Relaxed structures: P6/mmm YCo5(0001) on F-43m NiMnSb(111)

3 cells of YCo5(0001) on 4 of NiMnSb(111), with [01-10] along [01-1]; the film is strained by −2.7% and −2.7% in the plane and +2.9% along its normal. The learned potential PET-MAD placed the film on the substrate, for up to three pairs of terminations. DFT then relaxed up to 6 Å on each side of the interface, with the rest of the substrate held and the rest of the film rigid, and the same atoms of each slab alone.

The interface (45 Co, 16 Mn, 16 Ni, 16 Sb and 9 Y atoms), relaxed in r2SCAN+rVV10:
102
Lattice="8.2965 0 0 -4.1483 7.185 0 0 0 38.4" pbc="T T F"
Sb 0 2.395 7.409
Sb 4.148 2.395 7.409
Sb -2.074 5.988 7.409
Sb 2.074 5.988 7.409
Ni 2.074 1.198 8.256
Ni 6.222 1.198 8.256
Ni 0 4.79 8.256
Ni 4.148 4.79 8.256
Mn 0 0 9.103
Mn 4.148 0 9.103
Mn -2.074 3.592 9.103
Mn 2.074 3.592 9.103
Sb 2.074 1.198 10.796
Sb 6.222 1.198 10.796
Sb 0 4.79 10.796
Sb 4.148 4.79 10.796
Ni 0 0 11.643
Ni 4.148 0 11.643
Ni -2.074 3.592 11.643
Ni 2.074 3.592 11.643
Mn 0 2.395 12.49
Mn 4.148 2.395 12.49
Mn -2.074 5.988 12.49
Mn 2.074 5.988 12.49
Sb 0 0 14.183
Sb 4.148 0 14.183
Sb -2.074 3.592 14.183
Sb 2.074 3.592 14.183
Ni -0.002 2.416 14.967
Ni 4.173 2.387 14.966
Ni -2.089 5.968 14.959
Ni 2.068 5.989 15.127
Mn 2.075 1.194 15.753
Mn 6.293 1.171 16.062
Mn 4.06 4.744 16.058
Mn -0.014 4.865 16.069
Sb 4.059 2.229 17.404
Sb 0.199 2.398 17.405
Sb -2.209 6.131 17.386
Sb 2.052 5.999 17.801
Ni 2.08 1.168 18.643
Mn -2.061 3.599 18.707
Ni 7.152 0.959 18.816
Ni 3.487 4.132 18.806
Ni -0.295 5.79 18.837
Mn 0.895 3.73 19.605
Mn 4.684 6.144 19.649
Mn 4.798 1.032 19.664
Co 2.736 0.004 20.797
Co 0.69 1.266 20.785
Co -1.389 2.407 20.828
Co 2.797 2.409 20.773
Co 4.835 3.611 20.841
Co -1.374 4.81 20.843
Co 6.869 0.01 20.948
Co 2.794 4.848 20.945
Co 0.715 5.994 20.948
Y 4.806 1.197 22.847
Y 0.708 3.591 22.82
Y -3.457 6.005 22.842
Co -0.667 1.229 22.856
Co 1.999 1.193 22.855
Co -2.055 3.615 22.857
Co 3.454 3.639 22.888
Co -0.717 5.941 22.872
Co 2.081 5.943 22.977
Co 2.737 0.013 24.849
Co 0.681 1.203 24.84
Co -1.383 4.791 24.847
Co 2.764 2.4 24.878
Co 6.915 2.377 24.887
Co 4.856 3.58 24.861
Co 2.777 4.775 24.872
Co 0.662 5.982 24.9
Co 2.748 7.172 24.875
Co 2.066 1.191 26.853
Y 4.832 1.191 26.853
Co 7.597 1.191 26.853
Y 0.684 3.586 26.853
Co 3.449 3.586 26.853
Co 6.215 3.586 26.853
Co -0.699 5.981 26.853
Co 2.066 5.981 26.853
Y 4.832 5.981 26.853
Co 0.683 1.191 28.854
Co 2.758 2.389 28.854
Co 6.906 2.389 28.854
Co 4.832 3.586 28.854
Co -1.391 4.784 28.854
Co 2.758 4.784 28.854
Co 0.684 5.981 28.854
Co -1.391 7.179 28.854
Co 2.758 7.179 28.854
Co 2.066 1.191 30.855
Y 4.832 1.191 30.855
Co 7.597 1.191 30.855
Y 0.684 3.586 30.855
Co 3.449 3.586 30.855
Co 6.215 3.586 30.855
Co -0.699 5.981 30.855
Co 2.066 5.981 30.855
Y 4.832 5.981 30.855

The strained slab of P6/mmm YCo5(0001) alone (45 Co and 9 Y atoms), relaxed in r2SCAN+rVV10:
54
Lattice="8.2965 0 0 -4.1483 7.185 0 0 0 23.04" pbc="T T F"
Co 2.842 0.051 6.552
Co 0.691 1.116 6.552
Co -1.306 2.446 6.552
Co 2.801 2.381 6.604
Co 4.84 3.511 6.552
Co -1.347 4.777 6.604
Co 2.842 4.841 6.552
Co 0.692 5.906 6.552
Co 2.801 7.172 6.604
Co -0.691 1.247 8.529
Co 2.038 1.183 8.529
Y 4.833 1.208 8.522
Y 0.685 3.603 8.522
Co 3.458 3.642 8.529
Co 6.187 3.578 8.529
Y -3.463 5.998 8.522
Co -0.69 6.037 8.529
Co 2.038 5.973 8.529
Co 2.763 0.011 10.534
Co 6.91 0.009 10.516
Co 0.687 1.205 10.534
Co -1.385 2.405 10.534
Co 2.762 2.404 10.516
Co 4.836 3.6 10.534
Co -1.386 4.799 10.516
Co 2.763 4.801 10.534
Co 0.687 5.995 10.534
Co -0.689 1.204 12.521
Co 2.076 1.204 12.521
Y 4.842 1.204 12.521
Co -2.072 3.599 12.521
Y 0.693 3.599 12.521
Co 3.459 3.599 12.521
Y -3.455 5.994 12.521
Co -0.689 5.994 12.521
Co 2.076 5.994 12.521
Co 2.767 0.006 14.522
Co 6.916 0.006 14.522
Co 0.693 1.204 14.522
Co -1.381 2.401 14.522
Co 2.768 2.401 14.522
Co 4.842 3.599 14.522
Co -1.381 4.796 14.522
Co 2.767 4.796 14.522
Co 0.693 5.994 14.522
Co -0.689 1.204 16.523
Co 2.076 1.204 16.523
Y 4.842 1.204 16.523
Co -2.072 3.599 16.523
Y 0.693 3.599 16.523
Co 3.459 3.599 16.523
Y -3.455 5.994 16.523
Co -0.689 5.994 16.523
Co 2.076 5.994 16.523
